Relaxed point defects in Zn3MgS3Te (Pmn21)

Each is one defect in a periodic cell, named by the atoms that it adds and removes. Nearby atoms may have rearranged, and its site needn't be the most stable one. Unless it was free, the lattice is the bulk crystal's, which may come from another functional.

One interstitial Mg atom (Mg7S18Te6Zn18, charge +2), relaxed in r2SCAN+rVV10:
49
Lattice="0 6.9353 -6.4273 7.9588 0 -6.4273 -7.9588 -6.9353 -6.4273" pbc="T T T"
Te 0.026 -1.05 -16.728
Zn 0.033 1.44 -15.951
Te -3.766 0.954 -13.695
S 0.017 1.498 -13.657
S 0.034 -5.576 -13.589
S -1.933 -2.45 -13.583
S 1.99 -2.456 -13.587
Te 3.943 1.087 -13.582
S 5.936 4.545 -13.615
Mg 0.027 -0.88 -13.507
Zn -2.085 -4.717 -12.953
Zn -3.935 -1.484 -12.71
Zn -1.865 2.501 -12.742
Zn 1.905 2.463 -12.732
Mg 0.039 -3.389 -11.877
S -1.856 -4.464 -10.515
S 1.923 -4.479 -10.521
Te 0.024 -0.976 -10.466
S -3.982 -1.295 -10.4
S 4.003 -1.315 -10.426
S -1.967 2.42 -10.429
S 1.959 2.424 -10.414
S 6.045 2.374 -10.409
S 4.028 5.588 -10.405
Mg -3.935 -5.857 -10.081
Mg 3.988 1.096 -9.994
Mg -3.973 1.114 -9.922
Zn -5.818 -2.419 -9.541
Zn -2.087 -2.293 -9.531
Zn 2.146 -2.311 -9.518
Zn -0.002 1.584 -9.533
Zn 5.883 4.502 -9.546
Zn 2.157 4.554 -9.51
S 2.015 -2.355 -7.215
S -2.063 -2.323 -7.218
Te 3.826 0.968 -7.183
S -0.02 1.327 -7.231
S 2.079 4.556 -7.173
Mg -0.012 -1.064 -6.662
Mg 0.019 5.832 -6.721
Zn -5.805 -4.741 -6.528
Zn 3.983 -1.515 -6.296
Zn -4.008 -1.391 -6.313
Zn -1.876 2.393 -6.332
Zn 1.803 2.425 -6.309
S 1.969 2.387 -3.981
Te 0.035 -1.068 -3.875
Zn -2.097 -2.372 -3.096
Zn 0.026 1.425 -3.124

One interstitial Mg atom (Mg7S18Te6Zn18, charge +1, atomic moments summing to 0.4 μB), loosely relaxed in r2SCAN+rVV10:
49
Lattice="0 6.9353 -6.4273 7.9588 0 -6.4273 -7.9588 -6.9353 -6.4273" pbc="T T T"
Te 0.015 -1.099 -16.789
Zn 0.016 1.34 -15.916
Te -3.811 0.995 -13.673
S 0.032 -5.586 -13.616
S -2.048 -2.426 -13.639
Te 3.971 1.106 -13.588
S 0.023 1.337 -13.624
S 5.924 4.567 -13.632
Mg 0.047 -1.08 -13.252
Zn -2.063 -4.669 -12.976
Zn -3.985 -1.465 -12.771
Zn 1.873 2.433 -12.754
Zn -1.819 2.45 -12.747
Mg 0.014 -3.455 -11.681
S -1.891 -4.498 -10.478
S 1.934 -4.522 -10.492
S -3.956 -1.286 -10.451
S 4.017 -1.307 -10.448
Te 0.037 -0.926 -10.365
S -1.946 2.427 -10.428
S 1.939 2.421 -10.43
S 6.024 2.378 -10.389
S 3.996 5.617 -10.449
Mg -3.956 -5.848 -10.03
Mg 3.966 1.101 -10.006
Mg -3.947 1.107 -9.94
Zn -5.784 -2.379 -9.569
Zn 5.835 4.53 -9.558
Zn -2.092 -2.297 -9.523
Zn 2.168 -2.325 -9.547
Zn -0.006 1.577 -9.463
Zn 2.145 4.552 -9.543
S -5.812 -2.386 -7.239
S -1.979 -2.362 -7.212
S 2.025 -2.379 -7.237
Te 3.825 0.998 -7.21
S -0.031 1.389 -7.152
S 2.032 4.566 -7.213
Mg 0.027 -1.03 -6.73
Mg 0.004 5.852 -6.74
Zn -5.849 -4.62 -6.554
Zn -3.916 -1.383 -6.354
Zn 3.968 -1.476 -6.337
Zn -1.902 2.436 -6.292
Zn 1.819 2.458 -6.3
S 1.969 2.403 -3.98
Te 0.031 -1.064 -3.939
Zn -2.088 -2.37 -3.112
Zn 0.023 1.416 -3.134

One interstitial Zn atom (Mg6S18Te6Zn19, charge +2), relaxed in r2SCAN+rVV10:
49
Lattice="0 6.9353 -6.4273 7.9588 0 -6.4273 -7.9588 -6.9353 -6.4273" pbc="T T T"
Te 0.106 -1.012 -16.969
Zn 0.016 1.446 -15.966
S -1.896 -2.438 -13.742
S 2.038 -2.336 -13.683
S -0.023 1.335 -13.656
S 5.737 4.446 -13.677
S 0.062 -5.655 -13.64
Te -3.994 1.053 -13.563
Te 3.931 1.057 -13.547
Mg 0.037 -1.037 -13.107
Zn -3.748 -1.531 -12.784
Zn -1.853 -4.578 -12.748
Zn -1.807 2.443 -12.709
Zn 1.835 2.417 -12.744
Zn -6.098 -0.163 -12.352
S -3.934 -1.325 -10.465
S -1.92 -4.549 -10.421
S 1.982 -4.546 -10.41
S 3.95 -1.319 -10.432
S -1.909 2.356 -10.416
S 1.959 2.412 -10.414
S 6.055 2.365 -10.434
S 4.016 5.636 -10.448
Te 0.018 -1.065 -10.345
Mg -3.963 -5.835 -9.997
Mg 3.987 1.091 -9.967
Mg -3.921 1.089 -9.87
Zn -5.806 -2.396 -9.572
Zn 5.811 4.479 -9.636
Zn 2.16 4.56 -9.6
Zn -2.063 -2.41 -9.538
Zn 2.116 -2.382 -9.511
Zn 0.047 1.427 -9.533
Mg -0.247 5.729 -7.34
S -2.071 -2.403 -7.208
S 1.975 -2.372 -7.189
Te 3.984 1.112 -7.169
S 0.005 1.345 -7.203
S 2.061 4.617 -7.213
Mg -0.051 -1.071 -6.75
Zn 3.896 -1.383 -6.357
Zn -6.122 -4.355 -6.279
Zn -3.984 -1.419 -6.323
Zn -1.892 2.34 -6.34
Zn 1.855 2.407 -6.323
S 1.971 2.408 -4.005
Te -0.019 -1.084 -3.886
Zn -2.211 -2.459 -3.159
Zn 0.051 1.448 -3.157

S in place of one Mg atom (Mg5S19Te6Zn18, charge +2), loosely relaxed in r2SCAN+rVV10:
48
Lattice="0 6.9353 -6.4273 7.9588 0 -6.4273 -7.9588 -6.9353 -6.4273" pbc="T T T"
Te 0.001 -1.066 -16.76
Zn 0.002 1.432 -15.967
S 0 -5.63 -13.736
S -2.069 -2.403 -13.642
S 1.975 -2.385 -13.64
Te -3.973 1.092 -13.595
Te 3.966 1.08 -13.614
S -0.011 1.289 -13.627
Mg -0.049 -1.11 -13.101
Zn -1.848 -4.543 -12.783
Zn -3.985 -1.437 -12.779
Zn -1.831 2.371 -12.721
Zn 1.816 2.355 -12.717
S -1.926 -4.567 -10.452
S 1.928 -4.572 -10.458
S -3.994 -1.353 -10.453
S 4.009 5.62 -10.471
S 3.94 -1.339 -10.437
S -1.931 2.332 -10.399
S 1.908 2.339 -10.394
S 5.978 2.417 -10.439
Te -0.007 -1.161 -10.293
Mg -3.951 -5.847 -9.965
Mg -4.012 1.053 -10.002
Mg 3.975 1.064 -9.961
Zn 2.211 4.49 -9.653
Zn -0.014 1.306 -9.612
Zn 2.126 -2.469 -9.503
Zn -5.849 -2.38 -9.53
Zn -2.158 -2.448 -9.538
Zn 5.853 4.563 -9.534
S -1.92 4.576 -7.343
S 1.997 4.587 -7.323
S -2.219 -2.479 -7.21
S 2.228 -2.518 -7.189
Te 3.987 1.061 -7.183
S -0.041 1.308 -7.097
S 0.017 -0.722 -6.686
Mg 0.028 5.896 -6.632
Zn -6.118 -4.536 -6.364
Zn 4.083 -1.428 -6.37
Zn -4.074 -1.443 -6.331
Zn -2.036 2.509 -6.311
Zn 2.024 2.492 -6.309
Te 0.005 -0.997 -4.171
S 1.972 2.411 -4.017
Zn -2.178 -2.447 -3.235
Zn -0.003 1.55 -3.186

S in place of one Mg atom (Mg5S19Te6Zn18, charge -2), loosely relaxed in r2SCAN+rVV10:
48
Lattice="0 6.9353 -6.4273 7.9588 0 -6.4273 -7.9588 -6.9353 -6.4273" pbc="T T T"
Te 0.084 -1.011 -16.783
Zn 0.036 1.538 -15.986
S -2.057 -2.371 -13.665
S 1.864 -2.421 -13.654
S -0.02 1.456 -13.659
S 0.009 -5.616 -13.644
Te -4.039 0.953 -13.563
S 5.961 4.527 -13.605
Te 3.969 0.999 -13.476
Mg -0.063 -0.974 -13.36
Zn -1.848 -4.521 -12.784
Zn 1.914 2.494 -12.751
Zn -4.025 -1.482 -12.749
Zn -1.905 2.239 -12.575
Te 0.361 -0.869 -10.654
S -1.869 -4.414 -10.452
S 2.026 -4.506 -10.398
S -3.906 -1.319 -10.436
S 6.071 2.411 -10.42
S 2.014 2.483 -10.396
S 4.045 5.69 -10.411
S 4.053 -1.304 -10.286
S -1.893 2.331 -10.279
Mg -3.887 -5.755 -9.927
Zn -1.76 -2.119 -9.861
Mg 4.017 1.136 -9.926
Mg -3.939 1.061 -9.822
Zn 5.896 4.565 -9.585
Zn 2.109 4.655 -9.569
Zn -5.736 -2.421 -9.516
Zn 2.168 -2.364 -9.396
Zn 0.121 1.439 -9.416
S -1.241 -1.673 -7.721
S -2.801 -2.892 -7.186
S 0.072 1.292 -7.153
S 2.033 4.532 -7.216
S 2.068 -2.332 -7.137
Te 4.015 1.085 -7.123
Mg 0.014 5.842 -6.789
Zn -1.767 2.345 -6.366
Zn -6.091 -4.558 -6.306
Zn 3.992 -1.46 -6.342
Zn 1.85 2.385 -6.338
Zn -4.226 -1.458 -6.137
Te 0.035 -1.069 -4.102
S 1.986 2.396 -3.983
Zn 0.037 1.336 -3.151
Zn -1.958 -2.367 -3.111

S in place of one Mg atom (Mg5S19Te6Zn18, charge -4), loosely relaxed in r2SCAN+rVV10:
48
Lattice="0 6.9353 -6.4273 7.9588 0 -6.4273 -7.9588 -6.9353 -6.4273" pbc="T T T"
Te 0.083 -1.22 -16.912
Zn -0.073 1.307 -16.071
S -1.933 -2.595 -13.783
S -0.001 -5.809 -13.66
S -0.063 1.183 -13.715
Te -3.929 1.016 -13.622
S 5.538 4.685 -13.623
Te 3.803 1.007 -13.475
Mg 0.034 -1.241 -13.353
Zn -1.878 -4.754 -12.774
Zn -1.877 2.246 -12.693
Zn 1.733 2.398 -12.731
Zn -3.549 -1.363 -12.648
Te 0.113 -1.157 -10.648
S -1.934 -4.605 -10.492
S 6.042 2.193 -10.499
S 3.98 5.538 -10.479
S 1.939 -4.658 -10.445
S 3.907 -1.411 -10.378
S -1.947 2.313 -10.361
S 1.922 2.367 -10.371
S -3.754 -1.306 -10.301
Mg -3.873 -5.931 -10.002
Mg 3.923 1.007 -9.991
Mg -3.968 1.079 -9.821
Zn 5.882 4.399 -9.735
Zn -5.679 -2.451 -9.597
Zn 2.009 -2.483 -9.47
Zn 2.164 4.512 -9.388
Zn 0.009 1.453 -9.233
Zn -1.76 -1.49 -8.896
S -0.654 0.074 -7.566
S -5.911 -2.554 -7.279
S 0.064 3.06 -7.332
S 1.711 -2.46 -7.201
Te 3.81 1.074 -7.182
S 2.457 4.844 -7.086
S -2.184 -2.621 -6.983
Mg -0.047 5.5 -7.044
Zn -1.679 1.883 -6.456
Zn -6.114 -4.701 -6.357
Zn 3.59 -1.461 -6.417
Zn -4.033 -1.564 -6.276
Zn 2.003 2.694 -6.291
S 2.017 2.308 -3.977
Te 0.039 -1.213 -3.926
Zn 0.038 1.243 -3.155
Zn -2.139 -2.42 -3.041

S in place of one Mg atom (Mg5S19Te6Zn18, charge +1, atomic moments summing to 0.7 μB), relaxed in r2SCAN+rVV10:
48
Lattice="0 6.9353 -6.4273 7.9588 0 -6.4273 -7.9588 -6.9353 -6.4273" pbc="T T T"
Te -0.002 -1.083 -16.778
Zn 0 1.415 -15.973
S 6.021 4.607 -13.781
S -0.02 -5.618 -13.728
S -2.062 -2.404 -13.64
S 1.968 -2.399 -13.631
Te 4.003 0.999 -13.592
Te -3.991 1.069 -13.593
S -0.008 1.255 -13.638
Mg -0.044 -1.12 -13.054
Zn -1.886 -4.554 -12.791
Zn -3.992 -1.429 -12.788
Zn 1.859 2.289 -12.756
Zn -1.839 2.331 -12.739
S -1.927 -4.57 -10.456
S 1.933 -4.586 -10.454
S -3.992 -1.356 -10.456
S 4.013 5.622 -10.488
S 3.922 -1.346 -10.444
S -1.932 2.342 -10.4
S 1.908 2.351 -10.413
S 5.971 2.422 -10.444
Te -0.001 -1.143 -10.254
Mg -3.95 -5.848 -9.957
Mg -4.001 1.05 -9.964
Mg 3.965 1.062 -9.971
Zn 2.192 4.514 -9.677
Zn -0.008 1.336 -9.58
Zn 2.127 -2.485 -9.471
Zn -5.843 -2.38 -9.52
Zn -2.153 -2.448 -9.52
Zn 5.846 4.563 -9.533
S 2.004 4.6 -7.336
S 2.201 -2.574 -7.183
S -2.191 -2.543 -7.218
Te 3.963 1.046 -7.19
S -0.027 1.49 -7.089
Mg 0.027 5.896 -6.654
S 0.096 -0.539 -6.638
Zn -6.118 -4.553 -6.358
Zn 4.028 -1.461 -6.398
Zn -4.028 -1.512 -6.343
Zn -2.047 2.526 -6.335
Zn 2.006 2.504 -6.326
Te 0.003 -0.969 -4.158
S 1.977 2.417 -4.018
Zn -2.176 -2.423 -3.252
Zn -0.003 1.552 -3.183

S in place of one Mg atom (Mg5S19Te6Zn18, charge -1, atomic moments summing to 0.7 μB), loosely relaxed in r2SCAN+rVV10:
48
Lattice="0 6.9353 -6.4273 7.9588 0 -6.4273 -7.9588 -6.9353 -6.4273" pbc="T T T"
Te 0.04 -1.021 -16.792
Zn 0.045 1.503 -15.985
S -2.062 -2.379 -13.654
S 1.916 -2.409 -13.654
S 0.038 1.398 -13.651
S 0.022 -5.613 -13.642
Te -3.981 1.037 -13.588
S 5.953 4.531 -13.62
Te 3.986 1.047 -13.491
Mg -0.06 -1.024 -13.34
Zn -1.841 -4.526 -12.775
Zn -4.02 -1.433 -12.792
Zn 1.929 2.492 -12.727
Zn -1.817 2.206 -12.585
Te 0.275 -0.965 -10.567
S -3.963 -1.299 -10.451
S 2.013 -4.522 -10.41
S -1.882 -4.443 -10.421
S 2.011 2.43 -10.386
S 6.071 2.397 -10.415
S 4.027 5.65 -10.408
S 4.032 -1.316 -10.314
S -1.898 2.324 -10.299
Mg -3.92 -5.798 -9.981
Zn -1.912 -2.178 -9.889
Mg 4.033 1.121 -9.894
Mg -3.952 1.079 -9.834
Zn 5.881 4.545 -9.576
Zn 2.093 4.618 -9.581
Zn -5.807 -2.409 -9.549
Zn 2.201 -2.414 -9.379
Zn 0.106 1.44 -9.437
S -1.189 -1.462 -7.726
S 0.067 1.307 -7.169
S 2.036 4.547 -7.223
S -2.581 -2.743 -7.056
S 2.059 -2.345 -7.129
Te 4.019 1.074 -7.099
Mg 0.006 5.843 -6.791
Zn -6.082 -4.555 -6.314
Zn 3.989 -1.475 -6.334
Zn -1.763 2.372 -6.349
Zn 1.865 2.396 -6.334
Zn -4.258 -1.367 -6.169
Te 0.029 -1.084 -4.123
S 1.969 2.394 -3.984
Zn 0.031 1.316 -3.152
Zn -1.964 -2.371 -3.12

S in place of one Mg atom (Mg5S19Te6Zn18, charge -3, atomic moments summing to 0.7 μB), loosely relaxed in r2SCAN+rVV10:
48
Lattice="0 6.9353 -6.4273 7.9588 0 -6.4273 -7.9588 -6.9353 -6.4273" pbc="T T T"
Te 0.073 -1.194 -16.938
Zn -0.069 1.336 -16.066
S -1.929 -2.549 -13.74
S -0.078 1.229 -13.712
S -0.004 -5.816 -13.637
Te -3.931 1.062 -13.621
S 5.594 4.512 -13.591
Te 3.742 1.012 -13.504
Mg 0.046 -1.188 -13.341
Zn -1.844 -4.706 -12.736
Zn -3.613 -1.338 -12.679
Zn -1.875 2.331 -12.732
Zn 1.717 2.435 -12.737
Te 0.128 -1.118 -10.596
S -1.928 -4.53 -10.45
S 6.053 2.233 -10.473
S 1.927 -4.612 -10.441
S 3.94 -1.413 -10.378
S -1.944 2.29 -10.395
S 1.95 2.35 -10.393
S 4.004 5.554 -10.444
S -3.831 -1.292 -10.334
Mg -3.863 -5.899 -9.998
Mg 3.959 1.014 -9.985
Mg -3.996 1.098 -9.84
Zn 5.909 4.431 -9.685
Zn -5.743 -2.452 -9.588
Zn 2.055 -2.467 -9.433
Zn 0.005 1.308 -9.356
Zn 2.194 4.476 -9.42
Zn -1.869 -1.616 -9.067
S -0.832 0.106 -7.441
S 0.146 2.764 -7.424
S -5.907 -2.539 -7.26
S 1.742 -2.406 -7.173
Te 3.915 1.007 -7.17
S 2.419 4.753 -7.101
Mg -0.024 5.433 -7.127
S -2.08 -2.469 -6.992
Zn -6.125 -4.693 -6.352
Zn 3.67 -1.513 -6.37
Zn -1.849 2.097 -6.428
Zn -4.025 -1.521 -6.291
Zn 2.069 2.581 -6.279
S 2.002 2.304 -3.971
Te 0.037 -1.239 -3.864
Zn 0.031 1.247 -3.132
Zn -2.137 -2.478 -3.047

S in place of one Zn atom (Mg6S19Te6Zn17, charge +4), loosely relaxed in r2SCAN+rVV10:
48
Lattice="0 6.9353 -6.4273 7.9588 0 -6.4273 -7.9588 -6.9353 -6.4273" pbc="T T T"
Te 0.036 -1.047 -16.897
S 2.414 2.045 -15.928
Zn 0.084 1.308 -15.813
Te 3.591 1.169 -13.856
S 0.049 -5.354 -13.802
S -2.065 -2.285 -13.726
S 5.799 4.622 -13.685
Te -4.114 1.175 -13.553
S -0.181 1.335 -13.53
Mg -0.1 -1.051 -13.038
Zn -4.056 -1.603 -12.773
Zn -1.898 -4.34 -12.684
Zn -1.86 2.651 -12.681
Zn 1.639 2.527 -12.599
S 5.948 2.367 -10.562
S -3.884 -1.474 -10.478
S 3.914 -1.355 -10.512
Mg -3.648 0.904 -10.509
S -1.753 -4.587 -10.392
S -1.809 2.418 -10.403
S 1.996 2.358 -10.365
Te 0.129 -1.202 -10.317
S 3.999 5.616 -10.339
Mg -3.861 -5.845 -10.18
Zn -5.863 -2.448 -9.874
Mg 3.991 1.038 -9.875
Zn 5.896 4.515 -9.654
Zn 0.092 1.34 -9.551
Zn -2.001 -2.457 -9.547
Zn 2.157 4.507 -9.531
Zn 2.214 -2.445 -9.322
S -6.018 -2.562 -7.395
S -2.124 -2.245 -7.231
S -0.052 1.336 -7.235
S 1.984 4.519 -7.219
Te 4.094 1.084 -7.106
S 1.954 -2.291 -7.048
Mg -0.048 5.829 -6.872
Mg -0.077 -1.006 -6.604
S -6.253 -4.466 -6.505
Zn -4.113 -1.541 -6.366
Zn 1.869 2.354 -6.421
Zn -1.795 2.563 -6.428
Zn 3.923 -1.411 -6.211
S 2.003 2.31 -4.077
Te 0 -1.089 -3.82
Zn -0.014 1.445 -3.458
Zn -2.167 -2.376 -3.157

S in place of one Zn atom (Mg6S19Te6Zn17, charge +2), loosely relaxed in r2SCAN+rVV10:
48
Lattice="0 6.9353 -6.4273 7.9588 0 -6.4273 -7.9588 -6.9353 -6.4273" pbc="T T T"
Te -0.01 -1.044 -16.832
S 2.047 2.318 -16.617
Zn 0.035 1.427 -15.958
S -0.02 -5.475 -13.779
S -2.072 -2.282 -13.685
Te -4.044 1.139 -13.611
S -0.083 1.331 -13.632
S 5.902 4.519 -13.625
Te 3.899 1.019 -13.537
Mg -0.044 -1.056 -13.112
Zn -1.924 -4.394 -12.741
Zn -4.045 -1.475 -12.737
Zn 1.804 2.404 -12.726
Zn -1.834 2.5 -12.678
S 5.984 2.386 -10.451
S -1.9 -4.553 -10.431
S 3.969 -1.362 -10.397
S -3.931 -1.344 -10.441
Te 0.053 -1.109 -10.362
S -1.917 2.368 -10.391
S 1.946 2.379 -10.41
S 3.977 5.612 -10.413
Mg -3.963 -5.845 -10.127
Mg 3.97 1.061 -9.964
Mg -3.888 1.032 -9.871
Zn -5.855 -2.395 -9.787
Zn -2.057 -2.413 -9.564
Zn 2.127 4.522 -9.564
Zn 5.855 4.533 -9.609
Zn 2.133 -2.433 -9.469
Zn 0.032 1.394 -9.549
S -5.886 -2.455 -7.346
S -2.031 -2.373 -7.225
S 2.029 -2.383 -7.15
Te 4.062 1.056 -7.159
S -0.008 1.312 -7.222
S 2.027 4.54 -7.229
Mg -0.018 5.811 -6.777
Mg 0.005 -1.075 -6.693
S -6.18 -4.451 -6.515
Zn -1.884 2.369 -6.355
Zn 1.884 2.366 -6.42
Zn -3.9 -1.435 -6.262
Zn 3.983 -1.448 -6.312
S 1.952 2.372 -4.076
Te -0.016 -1.103 -3.891
Zn -0.014 1.42 -3.34
Zn -2.134 -2.427 -3.09

Te in place of one Mg atom (Mg5S18Te7Zn18, charge +2), loosely relaxed in r2SCAN+rVV10:
48
Lattice="0 6.9353 -6.4273 7.9588 0 -6.4273 -7.9588 -6.9353 -6.4273" pbc="T T T"
Te -0.002 -1.082 -16.745
Zn -0.004 1.413 -15.968
S -0.022 -5.63 -13.723
S 5.982 4.629 -13.718
S -2.051 -2.4 -13.608
S 2.02 -2.394 -13.612
Te -4.001 1.075 -13.599
Te 4.001 1.061 -13.615
S -0.016 1.295 -13.625
Mg -0.022 -1.111 -13.159
Zn -1.877 -4.558 -12.791
Zn -3.99 -1.421 -12.786
Zn 1.865 2.248 -12.721
Zn -1.884 2.282 -12.718
S -1.924 -4.579 -10.452
S 1.917 -4.583 -10.46
S -4.001 -1.344 -10.452
S 3.97 -1.316 -10.424
S -1.962 2.368 -10.413
S 1.935 2.364 -10.418
S 5.981 2.418 -10.436
S 4.005 5.617 -10.437
Te 0.018 -1.082 -10.269
Mg -3.965 -5.843 -9.96
Mg -4.013 1.058 -9.986
Mg 3.983 1.089 -9.927
Zn 2.166 -2.48 -9.584
Zn -2.148 -2.443 -9.648
Zn -0.013 1.467 -9.566
Zn 2.194 4.5 -9.604
Zn -5.845 -2.387 -9.518
Zn 5.85 4.546 -9.507
S 2.012 4.604 -7.29
S 2.225 -2.566 -7.212
S -2.173 -2.5 -7.235
Te 3.936 1.072 -7.153
S -0.041 1.54 -7.201
Te 0.019 -1.068 -6.948
Mg 0.025 5.888 -6.629
Zn -6.126 -4.563 -6.367
Zn -4.056 -1.39 -6.305
Zn 4.078 -1.383 -6.319
Zn -1.988 2.527 -6.319
Zn 1.931 2.503 -6.313
Te 0.007 -1.055 -4.056
S 1.962 2.414 -4.007
Zn -2.16 -2.43 -3.175
Zn -0.007 1.546 -3.181

Te in place of one Mg atom (Mg5S18Te7Zn18, charge +1, atomic moments summing to 0.6 μB), loosely relaxed in r2SCAN+rVV10:
48
Lattice="0 6.9353 -6.4273 7.9588 0 -6.4273 -7.9588 -6.9353 -6.4273" pbc="T T T"
Te -0.011 -1.093 -16.771
Zn -0.031 1.393 -15.968
S 5.978 4.67 -13.751
S -0.043 -5.619 -13.726
S -2.056 -2.4 -13.615
S 1.994 -2.404 -13.62
Te 4.011 0.992 -13.595
Te -4.016 1.066 -13.607
S -0.045 1.243 -13.633
Mg -0.026 -1.134 -13.07
Zn -1.905 -4.564 -12.8
Zn -3.977 -1.402 -12.767
Zn -1.892 2.34 -12.769
Zn 1.851 2.156 -12.729
S -1.939 -4.57 -10.463
S 1.903 -4.609 -10.46
S 4.006 5.627 -10.465
S -3.983 -1.358 -10.438
S 3.95 -1.34 -10.444
S -1.979 2.349 -10.44
S 1.917 2.368 -10.42
S 5.956 2.418 -10.426
Te 0.009 -1.085 -10.243
Mg -3.977 -5.834 -9.963
Mg -4.016 1.043 -9.958
Mg 3.955 1.067 -9.95
Zn 2.147 -2.5 -9.573
Zn -0.037 1.467 -9.551
Zn 2.195 4.515 -9.609
Zn -2.141 -2.451 -9.53
Zn -5.846 -2.384 -9.52
Zn 5.84 4.554 -9.513
S 2.04 4.647 -7.293
S 2.297 -2.702 -7.227
S -2.129 -2.503 -7.217
Te 3.891 1.082 -7.167
S -0.115 1.696 -7.21
Te 0.452 -0.836 -6.824
Mg 0.031 5.896 -6.656
Zn -6.135 -4.568 -6.37
Zn 4.053 -1.405 -6.36
Zn -3.995 -1.502 -6.344
Zn -2.056 2.574 -6.317
Zn 1.871 2.554 -6.341
Te 0.022 -1.05 -4.015
S 1.949 2.421 -4.026
Zn -2.169 -2.445 -3.214
Zn -0.011 1.533 -3.19

Te in place of one Zn atom (Mg6S18Te7Zn17, charge +2), relaxed in r2SCAN+rVV10:
48
Lattice="0 6.9353 -6.4273 7.9588 0 -6.4273 -7.9588 -6.9353 -6.4273" pbc="T T T"
Te 0.002 -0.924 -16.812
Te 0.014 1.711 -15.897
S -2.07 -2.391 -13.67
Te -3.927 1.031 -13.682
S -0.003 -5.548 -13.64
S 2.092 -2.374 -13.648
Te 3.984 1.053 -13.559
S 5.921 4.552 -13.63
S 0.007 1.143 -13.386
Mg 0.002 -1.3 -13.045
Zn -1.97 -4.571 -12.935
Zn -4.008 -1.423 -12.796
Zn -1.92 2.394 -12.719
Zn 1.918 2.386 -12.684
S -2.237 -4.516 -10.584
S 2.261 -4.508 -10.584
S -3.972 -1.304 -10.468
S 3.924 5.597 -10.46
S 4.046 -1.305 -10.423
S -1.851 2.391 -10.413
S 1.96 2.371 -10.388
S 6.034 2.475 -10.436
Te 0.016 -1.161 -10.312
Mg -4.209 -5.891 -10.021
Mg 4.025 1.112 -9.965
Mg -3.785 1.039 -9.878
Zn -2.161 -2.395 -9.552
Zn -5.751 -2.359 -9.511
Zn 2.217 -2.37 -9.544
Zn 0.05 1.385 -9.518
Zn 2.095 4.519 -9.535
Zn 5.739 4.572 -9.535
S 2.018 -2.46 -7.229
S -2.017 -2.439 -7.23
Te 3.898 1.016 -7.179
S -0.023 1.296 -7.202
S 2.013 4.558 -7.201
Mg -0.017 5.901 -6.974
Mg 0.006 -1.113 -6.721
Zn -6.001 -4.562 -6.511
Zn 3.953 -1.48 -6.356
Zn -1.867 2.406 -6.35
Zn 1.821 2.406 -6.37
Zn -3.922 -1.434 -6.313
S 1.833 2.509 -4.03
Te 0.018 -1.032 -3.921
Zn -2.067 -2.399 -3.113
Zn -0.036 1.469 -3.126

Te in place of one Zn atom (Mg6S18Te7Zn17, charge +1, atomic moments summing to 0.6 μB), relaxed in r2SCAN+rVV10:
48
Lattice="0 6.9353 -6.4273 7.9588 0 -6.4273 -7.9588 -6.9353 -6.4273" pbc="T T T"
Te 0.011 -1.058 -16.763
S -2.075 -2.42 -13.685
Te -3.928 1.027 -13.658
S -0.006 -5.619 -13.645
Te 3.971 1.058 -13.573
S 5.922 4.545 -13.631
S 0.007 1.214 -13.37
Mg 0.002 -1.253 -13.198
Zn -1.929 -4.578 -12.91
Zn -3.995 -1.442 -12.793
Zn -1.926 2.422 -12.71
Zn 1.925 2.408 -12.677
S -2.242 -4.457 -10.57
S 2.247 -4.431 -10.584
S -4.022 -1.285 -10.469
S 4.068 -1.274 -10.436
Te 0.001 -1.125 -10.398
S -1.9 2.397 -10.402
S 1.959 2.374 -10.378
S 6.035 2.395 -10.448
S 3.954 5.548 -10.45
Mg -4.126 -5.937 -10.006
Mg -3.863 1.058 -9.899
Mg 4.017 1.115 -9.945
Zn -5.823 -2.414 -9.567
Zn -2.187 -2.329 -9.568
Zn 2.214 -2.297 -9.57
Zn 0.022 1.383 -9.556
Zn 5.841 4.531 -9.586
Zn 2.102 4.522 -9.517
Te 0.007 -4.926 -9.376
S -5.867 -2.411 -7.241
S -2.031 -2.409 -7.241
S 2.03 -2.436 -7.247
Te 3.927 1.013 -7.169
S -0.02 1.289 -7.233
S 2.014 4.539 -7.193
Mg 0.007 -1.112 -6.728
Mg -0.013 5.845 -6.711
Zn -6.04 -4.586 -6.493
Zn -1.864 2.393 -6.356
Zn 1.834 2.378 -6.362
Zn 3.961 -1.475 -6.344
Zn -3.952 -1.431 -6.328
S 1.883 2.4 -4.03
Te 0.027 -1.075 -3.946
Zn -2.061 -2.386 -3.105
Zn -0.019 1.409 -3.137

Mg in place of one S atom (Mg7S17Te6Zn18, charge +2), loosely relaxed in r2SCAN+rVV10:
48
Lattice="0 6.9353 -6.4273 7.9588 0 -6.4273 -7.9588 -6.9353 -6.4273" pbc="T T T"
Te 0.045 -0.849 -16.639
Zn 0.533 1.819 -15.835
S 0.02 -5.577 -13.561
S -2.014 -2.389 -13.636
S 0.068 1.454 -13.591
S 5.944 4.526 -13.554
S 1.972 -2.466 -13.544
Te -3.797 1.002 -13.543
Te 3.931 1.025 -13.526
Mg -0.042 -0.943 -13.335
Zn -2.007 -4.523 -12.795
Zn -3.976 -1.498 -12.728
Zn -1.793 2.512 -12.713
Zn 1.906 2.44 -12.597
Mg 0.661 -3.765 -11.743
S -1.718 -4.507 -10.441
S -3.957 -1.359 -10.401
Te 0.047 -1.083 -10.441
S -1.898 2.377 -10.386
S 5.977 2.372 -10.392
S 3.982 5.584 -10.378
S 3.859 -1.531 -10.333
S 1.995 2.362 -10.299
Mg -3.757 -5.884 -9.991
Mg 3.972 0.935 -9.895
Mg -3.837 1.01 -9.87
Zn -5.893 -2.319 -9.644
Zn 5.874 4.547 -9.554
Zn 1.983 -2.812 -9.469
Zn -2.055 -2.37 -9.543
Zn 0.037 1.433 -9.483
Zn 2.145 4.518 -9.447
Zn -5.891 -4.693 -7.821
S 2.039 -2.412 -7.169
S -2.049 -2.34 -7.206
S -0.01 1.271 -7.159
Te 3.961 1.002 -7.081
S 2.025 4.528 -7.106
Mg 0.014 -1.123 -6.642
Mg 0.002 5.834 -6.59
Zn 1.857 2.351 -6.366
Zn 3.983 -1.508 -6.275
Zn -1.883 2.358 -6.312
Zn -3.982 -1.482 -6.228
Te -0.004 -1.132 -3.854
S 1.992 2.349 -3.865
Zn -0.101 1.348 -3.177
Zn -2.145 -2.427 -3.032
